Relaxed structures from a DFT study of the etch step (*O)2SiF2 + H2S(g) → (*O)SiF2(SH) + *OH (H2S breaking the Si-O back bond; once the site has reacted with 1 HF) on α-cristobalite SiO2(101) with 4.9 single silanols per nm²

They can include metastable forms, forms that only their symmetry keeps from distorting, and reference structures, such as a clean host or a free molecule. Many lattices were held, and may come from another functional. Learned potentials proposed many of the starting structures, and made any amorphous part.

A slab (2 F, 18 H, 63 O, 1 S and 32 Si atoms), relaxed in r2SCAN+rVV10 with the first 40 atoms held:
116
Lattice="12.8567 0 0 -2.0524 12.6918 0 0 0 22.5" pbc="T T F"
H 7.08 2.814 6
H 3.353 5.987 6
H -0.375 9.16 6
H 8.755 12.333 6
H 1.73 0.184 6.474
H 10.859 3.357 6.474
H 7.132 6.53 6.474
H 3.405 9.703 6.474
O 5.86 1.102 7.332
O 2.133 4.275 7.332
O 11.262 7.448 7.332
O 7.535 10.621 7.332
Si 6.589 2.542 7.355
Si 2.862 5.715 7.355
Si -0.866 8.888 7.355
Si 8.264 12.061 7.355
Si 2.254 0.295 7.843
O 9.267 0.518 7.774
Si 11.383 3.467 7.843
O 5.539 3.691 7.774
Si 7.656 6.64 7.843
O 1.812 6.864 7.774
Si 3.929 9.813 7.843
O 10.941 10.037 7.774
O 0 2.816 7.898
O 9.129 5.989 7.898
O 5.402 9.162 7.898
O 1.675 12.335 7.898
Si 5.232 0.017 8.345
O 2.383 1.84 8.29
Si 1.505 3.19 8.345
O 11.512 5.013 8.29
Si 10.634 6.363 8.345
O 7.785 8.186 8.29
Si 6.907 9.536 8.345
O 4.058 11.358 8.29
O 7.806 2.577 8.414
O 4.078 5.75 8.414
O 0.351 8.923 8.414
O 9.481 12.096 8.414
Si 5.373 4.893 8.845
Si 9.103 1.717 8.858
O 10.406 2.673 8.868
O 6.682 5.842 8.867
Si 1.653 8.065 8.854
O 2.954 9.024 8.862
Si 10.78 11.239 8.852
O -0.771 12.192 8.866
O 5.258 0.65 9.825
O 1.527 3.836 9.822
O 10.666 6.986 9.835
O 6.975 10.175 9.822
O 5.123 4.314 10.329
O 8.899 1.137 10.363
O 1.483 7.49 10.352
O 10.581 10.678 10.353
O 0.047 2.196 11.231
H 5.311 11.896 11.227
Si 4.676 0.503 11.32
Si 0.852 3.602 11.265
O 9.169 5.436 11.337
Si 10.036 6.799 11.305
O 5.594 8.443 11.259
Si 6.287 9.899 11.251
O 1.937 11.746 11.473
O 3.576 1.652 11.606
O -0.155 4.817 11.601
O 9.054 8.048 11.612
O 5.146 11.004 11.557
Si 5.67 4.487 11.839
Si 9.393 1.411 11.892
O 7.135 3.818 11.944
Si 1.981 7.708 11.882
Si -1.741 10.914 11.866
O -0.26 10.304 12.031
O 10.851 0.755 12.124
O 3.46 7.089 12.099
O 9.56 2.989 12.202
O -1.649 12.481 12.238
O 5.939 0.746 12.293
Si 8.627 4.3 12.344
O 5.835 6.036 12.258
O 2.093 9.268 12.263
Si 12.398 1.147 12.364
O 2.01 3.6 12.396
O 11.2 6.79 12.425
Si 5.01 7.419 12.377
O 7.457 10.007 12.385
Si 1.265 10.641 12.452
Si 3.345 2.773 12.759
O 4.64 3.74 12.835
Si -0.324 5.925 12.781
O 0.936 6.935 12.835
Si 8.803 9.164 12.75
O 8.354 0.7 12.894
O 10.073 10.157 12.855
Si 6.856 0.695 13.63
O -0.274 1.828 13.834
O 8.697 4.934 13.841
O 5.217 8.082 13.852
H 6.601 11.028 13.893
O 1.283 11.154 13.986
H 0.618 1.805 14.207
O 3.031 2.099 14.204
H -0.646 4.272 14.248
O -0.475 5.22 14.226
H 6.125 8.057 14.187
O 8.424 8.482 14.182
H 2.053 11.651 14.289
F 7.014 2.072 14.433
H 8.972 7.753 14.491
F 5.569 0.19 14.599
H 3.731 1.594 14.632
H 8.384 4.368 14.553
H 4.857 10.592 14.695
S 5.796 11.543 14.851

A slab (2 F, 18 H, 63 O, 1 S and 32 Si atoms), relaxed in r2SCAN+rVV10 with the first 40 atoms held:
116
Lattice="12.8567 0 0 -2.0524 12.6918 0 0 0 22.5" pbc="T T F"
H 7.08 2.814 6
H 3.353 5.987 6
H -0.375 9.16 6
H 8.755 12.333 6
H 1.73 0.184 6.474
H 10.859 3.357 6.474
H 7.132 6.53 6.474
H 3.405 9.703 6.474
O 5.86 1.102 7.332
O 2.133 4.275 7.332
O 11.262 7.448 7.332
O 7.535 10.621 7.332
Si 6.589 2.542 7.355
Si 2.862 5.715 7.355
Si -0.866 8.888 7.355
Si 8.264 12.061 7.355
Si 2.254 0.295 7.843
O 9.267 0.518 7.774
Si 11.383 3.467 7.843
O 5.539 3.691 7.774
Si 7.656 6.64 7.843
O 1.812 6.864 7.774
Si 3.929 9.813 7.843
O 10.941 10.037 7.774
O 0 2.816 7.898
O 9.129 5.989 7.898
O 5.402 9.162 7.898
O 1.675 12.335 7.898
Si 5.232 0.017 8.345
O 2.383 1.84 8.29
Si 1.505 3.19 8.345
O 11.512 5.013 8.29
Si 10.634 6.363 8.345
O 7.785 8.186 8.29
Si 6.907 9.536 8.345
O 4.058 11.358 8.29
O 7.806 2.577 8.414
O 4.078 5.75 8.414
O 0.351 8.923 8.414
O 9.481 12.096 8.414
Si 9.108 1.725 8.841
Si 10.78 11.239 8.85
O 10.41 2.678 8.87
Si 5.371 4.89 8.852
O 6.683 5.836 8.869
Si 1.653 8.063 8.851
O 2.953 9.023 8.864
O -0.772 12.192 8.866
O 1.52 3.922 9.772
O 6.959 10.154 9.832
O 5.252 0.611 9.868
O 10.65 6.949 9.852
O 8.927 1.14 10.334
O 5.126 4.292 10.335
O 1.474 7.471 10.34
O 10.579 10.665 10.344
O 0.309 2.14 11.205
Si 0.92 3.639 11.229
O 5.656 8.327 11.231
Si 4.574 0.415 11.323
Si 10.05 6.713 11.332
Si 6.3 9.807 11.263
O 9.264 5.295 11.372
O 1.803 11.666 11.358
O 3.505 1.597 11.619
O -0.189 4.741 11.621
O 5.108 10.855 11.605
O 9.039 7.931 11.666
H 5.403 11.778 11.685
Si 9.55 1.283 11.816
Si 5.696 4.403 11.845
O 11.061 0.753 11.945
O 7.168 3.746 11.909
Si 2.007 7.645 11.861
Si -1.724 10.838 11.857
O 3.483 7.017 12.035
O -0.272 10.155 12.009
O -1.522 12.396 12.248
Si 12.59 1.106 12.314
O 9.53 2.814 12.319
O 2.141 3.786 12.271
O 5.837 5.94 12.308
O 2.132 9.205 12.262
Si 8.657 4.177 12.369
O 11.228 6.752 12.437
Si 5.028 7.337 12.362
O 7.474 9.941 12.381
Si 1.247 10.546 12.396
O 5.719 0.543 12.492
O 8.633 0.266 12.711
Si 3.312 2.781 12.723
O 4.713 3.584 12.847
Si -0.307 5.874 12.79
O 0.969 6.865 12.816
Si 8.803 9.094 12.769
O 10.07 10.102 12.833
H 7.063 12.34 13.273
H 4.829 10.849 13.561
O -0.16 1.799 13.78
O 5.167 8.028 13.824
O 8.705 4.832 13.856
O 1.316 11.138 13.906
Si 6.152 0.546 14.038
H 0.747 1.885 14.126
O 2.735 2.195 14.125
O -0.445 5.18 14.242
H 6.06 8.104 14.186
O 8.451 8.446 14.219
H -0.593 4.228 14.267
F 7.135 1.745 14.356
H 2.084 10.893 14.44
H 8.972 7.69 14.511
H 3.293 1.586 14.624
H 8.434 4.27 14.588
S 4.661 11.366 14.803
F 4.909 0.949 14.966

A slab (2 F, 18 H, 63 O, 1 S and 32 Si atoms), relaxed in r2SCAN+rVV10 with the first 40 atoms held:
116
Lattice="12.8567 0 0 -2.0524 12.6918 0 0 0 22.5" pbc="T T F"
H 7.08 2.814 6
H 3.353 5.987 6
H -0.375 9.16 6
H 8.755 12.333 6
H 1.73 0.184 6.474
H 10.859 3.357 6.474
H 7.132 6.53 6.474
H 3.405 9.703 6.474
O 5.86 1.102 7.332
O 2.133 4.275 7.332
O 11.262 7.448 7.332
O 7.535 10.621 7.332
Si 6.589 2.542 7.355
Si 2.862 5.715 7.355
Si -0.866 8.888 7.355
Si 8.264 12.061 7.355
Si 2.254 0.295 7.843
O 9.267 0.518 7.774
Si 11.383 3.467 7.843
O 5.539 3.691 7.774
Si 7.656 6.64 7.843
O 1.812 6.864 7.774
Si 3.929 9.813 7.843
O 10.941 10.037 7.774
O 0 2.816 7.898
O 9.129 5.989 7.898
O 5.402 9.162 7.898
O 1.675 12.335 7.898
Si 5.232 0.017 8.345
O 2.383 1.84 8.29
Si 1.505 3.19 8.345
O 11.512 5.013 8.29
Si 10.634 6.363 8.345
O 7.785 8.186 8.29
Si 6.907 9.536 8.345
O 4.058 11.358 8.29
O 7.806 2.577 8.414
O 4.078 5.75 8.414
O 0.351 8.923 8.414
O 9.481 12.096 8.414
Si 9.106 1.72 8.849
O 10.407 2.673 8.867
Si 5.378 4.891 8.854
O 6.678 5.849 8.863
Si 1.651 8.067 8.858
O 2.955 9.022 8.863
Si 10.778 11.238 8.852
O -0.772 12.19 8.864
O 5.298 0.622 9.846
O 1.519 3.854 9.813
O 10.643 7.03 9.814
O 6.95 10.151 9.828
O 8.905 1.121 10.345
O 5.192 4.294 10.343
O 10.556 10.677 10.348
O 1.457 7.523 10.368
H 5.308 11.925 10.76
O 0.014 2.238 11.224
Si 0.82 3.643 11.246
O 9.042 5.51 11.225
Si 9.925 6.867 11.245
Si 4.559 0.479 11.275
O 5.434 8.575 11.347
Si 6.217 9.989 11.26
O 1.734 11.756 11.312
O 5.158 11.214 11.395
O 3.508 1.696 11.475
O -0.186 4.87 11.55
O 8.969 8.128 11.554
Si 9.392 1.487 11.857
Si 5.632 4.529 11.887
Si 1.892 7.746 11.917
Si 11.036 10.929 11.877
O 9.554 3.079 12.048
O -0.354 10.303 12.09
O 10.827 0.835 12.179
O 7.109 3.931 12.167
O 5.729 6.103 12.219
O 3.356 7.126 12.186
O -1.698 12.505 12.209
Si 8.649 4.39 12.334
O 1.997 9.307 12.317
O 5.656 0.649 12.446
Si 12.389 1.191 12.373
O 1.973 3.657 12.383
O 11.077 6.821 12.383
Si 4.911 7.48 12.426
O 7.364 10.07 12.396
Si 1.181 10.699 12.416
Si 3.286 2.758 12.689
Si -0.45 5.962 12.72
Si 8.692 9.21 12.735
O 4.568 3.741 12.817
O 0.814 6.965 12.842
O 8.3 0.87 12.864
O 9.97 10.199 12.854
Si 6.866 0.542 13.483
O -0.197 1.865 13.831
O 8.928 4.981 13.821
O 5.113 8.045 13.935
O 1.364 11.423 13.856
H 0.721 1.817 14.142
O 2.923 1.965 14.064
H 9.85 4.963 14.12
O -0.815 5.204 14.116
O 8.331 8.452 14.129
H 3.297 1.085 14.206
H 6.021 8.221 14.222
F 4.84 11.827 14.191
H -0.407 4.346 14.288
H 8.788 7.631 14.34
F 6.572 1.579 14.632
H 1.747 10.882 14.582
H 3.647 9.028 15.142
S 2.877 9.647 16.062
H 3.754 10.654 16.187

A slab (2 F, 18 H, 63 O, 1 S and 32 Si atoms), relaxed in r2SCAN+rVV10 with the first 40 atoms held:
116
Lattice="12.8567 0 0 -2.0524 12.6918 0 0 0 22.5" pbc="T T F"
H 7.08 2.814 6
H 3.353 5.987 6
H -0.375 9.16 6
H 8.755 12.333 6
H 1.73 0.184 6.474
H 10.859 3.357 6.474
H 7.132 6.53 6.474
H 3.405 9.703 6.474
O 5.86 1.102 7.332
O 2.133 4.275 7.332
O 11.262 7.448 7.332
O 7.535 10.621 7.332
Si 6.589 2.542 7.355
Si 2.862 5.715 7.355
Si -0.866 8.888 7.355
Si 8.264 12.061 7.355
Si 2.254 0.295 7.843
O 9.267 0.518 7.774
Si 11.383 3.467 7.843
O 5.539 3.691 7.774
Si 7.656 6.64 7.843
O 1.812 6.864 7.774
Si 3.929 9.813 7.843
O 10.941 10.037 7.774
O 0 2.816 7.898
O 9.129 5.989 7.898
O 5.402 9.162 7.898
O 1.675 12.335 7.898
Si 5.232 0.017 8.345
O 2.383 1.84 8.29
Si 1.505 3.19 8.345
O 11.512 5.013 8.29
Si 10.634 6.363 8.345
O 7.785 8.186 8.29
Si 6.907 9.536 8.345
O 4.058 11.358 8.29
O 7.806 2.577 8.414
O 4.078 5.75 8.414
O 0.351 8.923 8.414
O 9.481 12.096 8.414
Si 9.106 1.72 8.848
O 10.408 2.672 8.869
Si 5.377 4.892 8.852
O 6.68 5.846 8.863
Si 1.651 8.067 8.854
O 2.952 9.027 8.862
Si 10.778 11.236 8.85
O -0.772 12.19 8.864
O 5.305 0.617 9.849
O 1.494 3.847 9.819
O 10.652 7.021 9.816
O 6.963 10.159 9.824
O 8.896 1.121 10.342
O 5.178 4.293 10.336
O 10.565 10.657 10.34
O 1.47 7.512 10.358
H 5.274 11.86 10.701
Si 4.584 0.496 11.289
O 0.051 2.251 11.309
Si 0.839 3.668 11.282
O 9.095 5.497 11.27
Si 9.97 6.861 11.265
Si 6.258 9.984 11.269
O 1.752 11.778 11.349
O 5.497 8.562 11.352
O 5.199 11.212 11.413
O 3.546 1.717 11.499
O -0.165 4.889 11.605
O 8.998 8.114 11.564
Si 9.414 1.444 11.849
Si 5.67 4.521 11.865
Si 1.955 7.737 11.89
Si 11.068 10.905 11.859
O 10.852 0.776 12.124
O 9.576 3.031 12.096
O 7.141 3.878 12.081
O 3.418 7.105 12.12
O -0.321 10.265 12.06
O 5.799 6.089 12.203
O -1.652 12.482 12.176
Si 8.67 4.353 12.328
O 2.062 9.307 12.269
Si 12.404 1.144 12.381
O 2.028 3.696 12.377
O 11.129 6.842 12.389
Si 4.963 7.46 12.422
O 7.412 10.073 12.398
Si 1.209 10.668 12.391
O 5.694 0.648 12.453
Si 3.326 2.793 12.703
Si 8.732 9.2 12.742
O 4.625 3.751 12.831
Si -0.387 6.007 12.77
O 0.887 6.995 12.845
O 8.353 0.804 12.879
O 10.014 10.186 12.856
Si 6.909 0.455 13.469
O 8.948 4.976 13.804
O 12.565 1.706 13.899
O 5.119 8.004 13.935
O 1.376 11.371 13.855
O 2.952 2.024 14.087
O 8.388 8.448 14.142
F 4.852 11.732 14.148
H 0.605 1.903 14.203
O -0.568 5.339 14.232
H 6.008 8.214 14.248
H 3.387 1.187 14.285
H 8.839 7.618 14.335
H 11.402 5.015 14.428
H 9.078 4.333 14.532
H 1.37 10.805 14.631
F 6.663 1.473 14.658
H 10.911 2.308 15.131
H 9.018 1.882 15.366
S 9.9 2.727 15.922

A slab (2 F, 18 H, 63 O, 1 S and 32 Si atoms), relaxed in r2SCAN+rVV10 with the first 40 atoms held:
116
Lattice="12.8567 0 0 -2.0524 12.6918 0 0 0 22.5" pbc="T T F"
H 7.08 2.814 6
H 3.353 5.987 6
H -0.375 9.16 6
H 8.755 12.333 6
H 1.73 0.184 6.474
H 10.859 3.357 6.474
H 7.132 6.53 6.474
H 3.405 9.703 6.474
O 5.86 1.102 7.332
O 2.133 4.275 7.332
O 11.262 7.448 7.332
O 7.535 10.621 7.332
Si 6.589 2.542 7.355
Si 2.862 5.715 7.355
Si -0.866 8.888 7.355
Si 8.264 12.061 7.355
Si 2.254 0.295 7.843
O 9.267 0.518 7.774
Si 11.383 3.467 7.843
O 5.539 3.691 7.774
Si 7.656 6.64 7.843
O 1.812 6.864 7.774
Si 3.929 9.813 7.843
O 10.941 10.037 7.774
O 0 2.816 7.898
O 9.129 5.989 7.898
O 5.402 9.162 7.898
O 1.675 12.335 7.898
Si 5.232 0.017 8.345
O 2.383 1.84 8.29
Si 1.505 3.19 8.345
O 11.512 5.013 8.29
Si 10.634 6.363 8.345
O 7.785 8.186 8.29
Si 6.907 9.536 8.345
O 4.058 11.358 8.29
O 7.806 2.577 8.414
O 4.078 5.75 8.414
O 0.351 8.923 8.414
O 9.481 12.096 8.414
Si 9.106 1.721 8.85
O 10.408 2.674 8.868
Si 5.377 4.892 8.854
O 6.679 5.848 8.864
Si 1.65 8.067 8.859
O 2.954 9.022 8.864
Si 10.778 11.238 8.853
O -0.772 12.189 8.865
O 5.3 0.619 9.846
O 1.521 3.848 9.815
O 10.648 7.027 9.815
O 6.949 10.151 9.827
O 8.904 1.128 10.348
O 5.186 4.297 10.344
O 10.55 10.68 10.349
O 1.457 7.526 10.37
H 5.27 11.889 10.761
O 0.02 2.22 11.222
Si 0.823 3.628 11.247
O 9.056 5.485 11.215
Si 9.929 6.849 11.245
Si 4.558 0.464 11.273
O 5.447 8.548 11.332
Si 6.217 9.971 11.258
O 1.738 11.736 11.295
O 5.146 11.182 11.407
O 3.5 1.674 11.478
O -0.186 4.851 11.552
O 8.964 8.101 11.557
Si 9.387 1.474 11.865
Si 5.627 4.517 11.89
Si 1.891 7.742 11.92
Si 11.03 10.918 11.878
O 9.548 3.063 12.086
O -0.358 10.294 12.08
O 10.825 0.825 12.178
O 7.107 3.923 12.159
O 5.721 6.086 12.243
O 3.356 7.125 12.189
O -1.704 12.491 12.23
Si 8.645 4.382 12.334
O 1.991 9.301 12.332
O 5.653 0.631 12.445
Si 12.387 1.181 12.375
O 1.974 3.641 12.386
O 11.08 6.803 12.385
Si 4.913 7.472 12.426
O 7.365 10.051 12.395
Si 1.175 10.694 12.409
Si 3.285 2.737 12.692
Si -0.446 5.945 12.721
Si 8.691 9.187 12.734
O 4.569 3.715 12.816
O 0.816 6.951 12.843
O 8.298 0.836 12.862
O 9.969 10.175 12.851
Si 6.86 0.529 13.487
O -0.203 1.869 13.829
O 8.91 5.003 13.814
O 1.342 11.439 13.84
O 5.122 8.064 13.925
H 0.712 1.815 14.146
O 2.923 1.944 14.067
H 9.827 4.97 14.127
O -0.797 5.185 14.12
O 8.332 8.427 14.128
H 3.275 1.051 14.194
H 6.033 8.239 14.206
F 4.815 11.822 14.208
H -0.427 4.304 14.257
H 8.728 7.564 14.296
F 6.577 1.589 14.618
H 1.755 10.92 14.569
H 3.756 9.234 15.086
H 2.118 8.569 15.887
S 2.87 9.673 16.004

A slab (2 F, 18 H, 63 O, 1 S and 32 Si atoms), relaxed in r2SCAN+rVV10 with the first 40 atoms held:
116
Lattice="12.8567 0 0 -2.0524 12.6918 0 0 0 22.5" pbc="T T F"
H 7.08 2.814 6
H 3.353 5.987 6
H -0.375 9.16 6
H 8.755 12.333 6
H 1.73 0.184 6.474
H 10.859 3.357 6.474
H 7.132 6.53 6.474
H 3.405 9.703 6.474
O 5.86 1.102 7.332
O 2.133 4.275 7.332
O 11.262 7.448 7.332
O 7.535 10.621 7.332
Si 6.589 2.542 7.355
Si 2.862 5.715 7.355
Si -0.866 8.888 7.355
Si 8.264 12.061 7.355
Si 2.254 0.295 7.843
O 9.267 0.518 7.774
Si 11.383 3.467 7.843
O 5.539 3.691 7.774
Si 7.656 6.64 7.843
O 1.812 6.864 7.774
Si 3.929 9.813 7.843
O 10.941 10.037 7.774
O 0 2.816 7.898
O 9.129 5.989 7.898
O 5.402 9.162 7.898
O 1.675 12.335 7.898
Si 5.232 0.017 8.345
O 2.383 1.84 8.29
Si 1.505 3.19 8.345
O 11.512 5.013 8.29
Si 10.634 6.363 8.345
O 7.785 8.186 8.29
Si 6.907 9.536 8.345
O 4.058 11.358 8.29
O 7.806 2.577 8.414
O 4.078 5.75 8.414
O 0.351 8.923 8.414
O 9.481 12.096 8.414
Si 9.107 1.72 8.849
O 10.408 2.673 8.867
Si 5.379 4.892 8.85
O 6.678 5.849 8.861
Si 1.65 8.065 8.856
O 2.952 9.024 8.863
Si 10.778 11.237 8.851
O -0.772 12.19 8.864
O 1.517 3.848 9.815
O 10.648 7.038 9.809
O 6.959 10.151 9.827
O 5.273 0.62 9.851
O 8.909 1.122 10.348
O 5.202 4.289 10.336
O 10.56 10.667 10.343
O 1.46 7.503 10.358
H 5.377 11.979 10.761
O 0.012 2.241 11.24
Si 0.816 3.648 11.249
O 9.061 5.513 11.22
Si 9.933 6.877 11.243
Si 4.565 0.508 11.301
Si 6.226 10.016 11.263
O 5.415 8.623 11.365
O 5.194 11.265 11.385
O 1.731 11.791 11.382
O 3.527 1.736 11.512
O -0.191 4.876 11.543
O 8.97 8.132 11.552
Si 9.398 1.494 11.858
Si 5.659 4.564 11.868
Si 1.914 7.728 11.9
Si 11.043 10.916 11.869
O 9.571 3.085 12.042
O -0.348 10.285 12.083
O 10.829 0.827 12.185
O 7.125 3.944 12.158
O 5.773 6.142 12.16
O 3.377 7.109 12.161
O -1.692 12.494 12.193
Si 8.666 4.397 12.33
O 2.013 9.295 12.277
Si 12.397 1.178 12.376
O 1.964 3.672 12.388
O 11.089 6.839 12.378
Si 4.924 7.494 12.427
O 7.382 10.09 12.396
Si 1.186 10.673 12.417
O 5.677 0.675 12.455
Si 3.307 2.826 12.704
Si -0.442 5.973 12.714
Si 8.698 9.211 12.737
O 4.583 3.813 12.814
O 0.832 6.962 12.835
O 8.308 0.887 12.872
O 9.984 10.189 12.852
Si 6.882 0.526 13.495
O -0.194 1.82 13.848
O 8.942 4.987 13.817
O 5.115 8.011 13.945
O 1.37 11.335 13.891
O 2.963 2.097 14.117
H 9.857 4.946 14.133
O -0.809 5.223 14.113
O 8.327 8.452 14.127
H 0.712 1.746 14.183
H 6.019 8.18 14.243
F 4.852 11.793 14.157
H 8.217 12.21 14.231
H -0.353 4.4 14.325
H 8.785 7.634 14.347
H 3.611 1.498 14.502
F 6.565 1.538 14.663
H 1.391 10.75 14.653
H 7.263 11.046 15.431
S 8.142 12.05 15.559

A slab (2 F, 18 H, 63 O, 1 S and 32 Si atoms), relaxed in r2SCAN+rVV10 with the first 40 atoms held:
116
Lattice="12.8567 0 0 -2.0524 12.6918 0 0 0 22.5" pbc="T T F"
H 7.08 2.814 6
H 3.353 5.987 6
H -0.375 9.16 6
H 8.755 12.333 6
H 1.73 0.184 6.474
H 10.859 3.357 6.474
H 7.132 6.53 6.474
H 3.405 9.703 6.474
O 5.86 1.102 7.332
O 2.133 4.275 7.332
O 11.262 7.448 7.332
O 7.535 10.621 7.332
Si 6.589 2.542 7.355
Si 2.862 5.715 7.355
Si -0.866 8.888 7.355
Si 8.264 12.061 7.355
Si 2.254 0.295 7.843
O 9.267 0.518 7.774
Si 11.383 3.467 7.843
O 5.539 3.691 7.774
Si 7.656 6.64 7.843
O 1.812 6.864 7.774
Si 3.929 9.813 7.843
O 10.941 10.037 7.774
O 0 2.816 7.898
O 9.129 5.989 7.898
O 5.402 9.162 7.898
O 1.675 12.335 7.898
Si 5.232 0.017 8.345
O 2.383 1.84 8.29
Si 1.505 3.19 8.345
O 11.512 5.013 8.29
Si 10.634 6.363 8.345
O 7.785 8.186 8.29
Si 6.907 9.536 8.345
O 4.058 11.358 8.29
O 7.806 2.577 8.414
O 4.078 5.75 8.414
O 0.351 8.923 8.414
O 9.481 12.096 8.414
Si 1.653 8.066 8.848
Si 9.104 1.718 8.851
O 10.407 2.674 8.866
Si 5.373 4.889 8.851
O 6.682 5.839 8.867
O 2.958 9.024 8.872
Si 10.78 11.239 8.851
O -0.773 12.192 8.865
O 5.268 0.648 9.827
O 1.544 3.867 9.809
O 10.667 6.996 9.831
O 6.905 10.158 9.835
O 5.141 4.29 10.336
O 1.472 7.493 10.346
O 10.578 10.663 10.346
O 8.921 1.136 10.351
O 5.716 8.263 11.249
O 1.765 11.62 11.169
Si 4.577 0.364 11.254
O 0.219 2.177 11.266
Si 0.947 3.621 11.284
O 9.208 5.408 11.316
Si 10.048 6.792 11.306
Si 6.265 9.792 11.272
O 3.502 1.523 11.578
O 9.062 8.027 11.641
O 5.005 10.779 11.609
O -0.085 4.803 11.659
H 4.159 10.312 11.657
Si 9.523 1.382 11.828
Si 5.708 4.371 11.847
O 7.202 3.758 11.922
Si 2.018 7.691 11.859
Si -1.752 10.865 11.864
O 10.988 0.738 11.986
O 3.486 7.052 12.028
O -0.3 10.17 12.042
O 9.64 2.953 12.189
O 2.166 9.273 12.22
O -1.546 12.426 12.228
Si 12.516 1.107 12.349
Si 8.691 4.26 12.322
Si 1.229 10.597 12.311
H 4.393 12.502 12.27
O 5.681 0.389 12.444
O 2.158 3.655 12.361
O 5.801 5.892 12.364
O 11.227 6.769 12.409
Si 5.039 7.313 12.387
O 7.435 9.997 12.369
Si 3.367 2.652 12.732
O 4.748 3.5 12.824
Si -0.284 5.946 12.801
O 0.969 6.969 12.842
Si 8.767 9.161 12.763
O 8.534 0.62 12.867
O 10.038 10.162 12.855
O -0.255 1.741 13.84
O 8.781 4.886 13.82
O 5.137 8.022 13.837
O 1.358 11.302 13.777
O 2.978 1.942 14.144
H 3.214 1.009 14.234
H 0.626 1.847 14.223
H 6.302 2.202 14.19
H 6.015 8.209 14.194
O 8.398 8.476 14.19
H 2.208 11.207 14.22
O -0.391 5.305 14.278
Si 8.179 0.493 14.426
H 11.928 4.515 14.387
H 8.451 4.305 14.52
H 8.925 7.724 14.48
F 5.271 11.87 14.596
S 7.174 2.165 15.218
F 9.485 0.316 15.289

A slab (2 F, 18 H, 63 O, 1 S and 32 Si atoms), relaxed in r2SCAN+rVV10 with the first 40 atoms held:
116
Lattice="12.8567 0 0 -2.0524 12.6918 0 0 0 22.5" pbc="T T F"
H 7.08 2.814 6
H 3.353 5.987 6
H -0.375 9.16 6
H 8.755 12.333 6
H 1.73 0.184 6.474
H 10.859 3.357 6.474
H 7.132 6.53 6.474
H 3.405 9.703 6.474
O 5.86 1.102 7.332
O 2.133 4.275 7.332
O 11.262 7.448 7.332
O 7.535 10.621 7.332
Si 6.589 2.542 7.355
Si 2.862 5.715 7.355
Si -0.866 8.888 7.355
Si 8.264 12.061 7.355
Si 2.254 0.295 7.843
O 9.267 0.518 7.774
Si 11.383 3.467 7.843
O 5.539 3.691 7.774
Si 7.656 6.64 7.843
O 1.812 6.864 7.774
Si 3.929 9.813 7.843
O 10.941 10.037 7.774
O 0 2.816 7.898
O 9.129 5.989 7.898
O 5.402 9.162 7.898
O 1.675 12.335 7.898
Si 5.232 0.017 8.345
O 2.383 1.84 8.29
Si 1.505 3.19 8.345
O 11.512 5.013 8.29
Si 10.634 6.363 8.345
O 7.785 8.186 8.29
Si 6.907 9.536 8.345
O 4.058 11.358 8.29
O 7.806 2.577 8.414
O 4.078 5.75 8.414
O 0.351 8.923 8.414
O 9.481 12.096 8.414
Si 5.372 4.892 8.846
Si 9.105 1.72 8.85
O 10.409 2.673 8.87
O 6.681 5.841 8.867
Si 1.652 8.065 8.853
O 2.953 9.024 8.863
Si 10.777 11.238 8.851
O -0.773 12.189 8.864
O 1.548 3.881 9.801
O 10.678 7.011 9.823
O 6.948 10.152 9.833
O 5.284 0.602 9.851
O 5.13 4.287 10.323
O 10.54 10.679 10.346
O 8.915 1.142 10.362
O 1.475 7.498 10.353
H 5.413 11.95 11.017
O 0.209 2.185 11.225
O 1.651 11.713 11.241
Si 4.531 0.416 11.271
Si 0.919 3.641 11.262
O 9.132 5.473 11.26
Si 10.016 6.829 11.28
O 5.5 8.509 11.336
Si 6.252 9.936 11.277
O 3.537 1.672 11.492
O 5.167 11.137 11.481
O -0.139 4.806 11.612
O 9.052 8.084 11.591
Si 9.51 1.467 11.84
Si 5.676 4.476 11.832
Si 1.954 7.713 11.888
Si 11.058 10.878 11.866
O 10.969 0.824 12.031
O 7.154 3.832 11.957
O -0.359 10.166 12.031
O 9.611 3.047 12.144
O 3.417 7.081 12.128
O 5.792 6.035 12.217
O -1.589 12.442 12.228
Si 12.517 1.146 12.341
Si 8.649 4.344 12.302
O 2.057 9.285 12.266
Si 1.161 10.624 12.333
O 2.097 3.693 12.372
O 11.164 6.762 12.413
Si 4.968 7.416 12.419
O 7.412 10.014 12.401
O 5.572 0.469 12.516
H 4.061 12.363 12.625
Si 3.36 2.741 12.7
O 4.692 3.66 12.835
Si -0.349 5.923 12.78
O 0.886 6.965 12.835
Si 8.744 9.166 12.759
O 8.512 0.747 12.89
O 9.996 10.189 12.871
O -0.178 1.816 13.815
O 8.762 5.003 13.784
O 1.311 11.363 13.781
O 5.147 7.974 13.924
O 2.999 1.963 14.085
H 3.373 1.079 14.197
H 0.721 1.837 14.176
H 6.276 2.345 14.204
O -0.487 5.225 14.229
H 6.044 8.163 14.229
O 8.401 8.41 14.157
H -0.646 4.276 14.26
H 8.852 7.578 14.342
Si 8.131 0.614 14.44
H 8.48 4.43 14.511
H 1.343 10.807 14.565
F 5.204 11.999 14.577
S 7.146 2.294 15.234
F 9.42 0.409 15.323
